Relaxed crystal structures

Ta2Te (P4/nmm), relaxed in rev-vdW-DF2:
{"group": "P4/nmm", "origin": 2, "cell": {"a": 3.449, "c": 10.876}, "sites": [["Ta", "2c", 0.25, 0.25, 0.0703], ["Ta", "2c", 0.25, 0.25, 0.7895], ["Te", "2c", 0.25, 0.25, 0.3543]]}

Sb8Te3 (R-3m), relaxed in rev-vdW-DF2:
{"group": "R-3m", "cell": {"a": 4.348, "c": 64.327}, "sites": [["Sb", "6c", 0, 0, 0.0948], ["Sb", "6c", 0, 0, 0.1786], ["Sb", "6c", 0, 0, 0.3638], ["Sb", "6c", 0, 0, 0.4521], ["Te", "3a", 0, 0, 0], ["Te", "6c", 0, 0, 0.2763]]}

ZrTe2 (P-3m1), relaxed in rev-vdW-DF2:
{"group": "P-3m1", "cell": {"a": 3.935, "c": 6.671}, "sites": [["Zr", "1a", 0, 0, 0], ["Te", "2d", "1/3", "2/3", 0.2711]]}

ZrTe2 (P-3m1), relaxed in r2SCAN+rVV10:
{"group": "P-3m1", "cell": {"a": 3.997, "c": 6.74}, "sites": [["Zr", "1a", 0, 0, 0], ["Te", "2d", "1/3", "2/3", 0.2626]]}
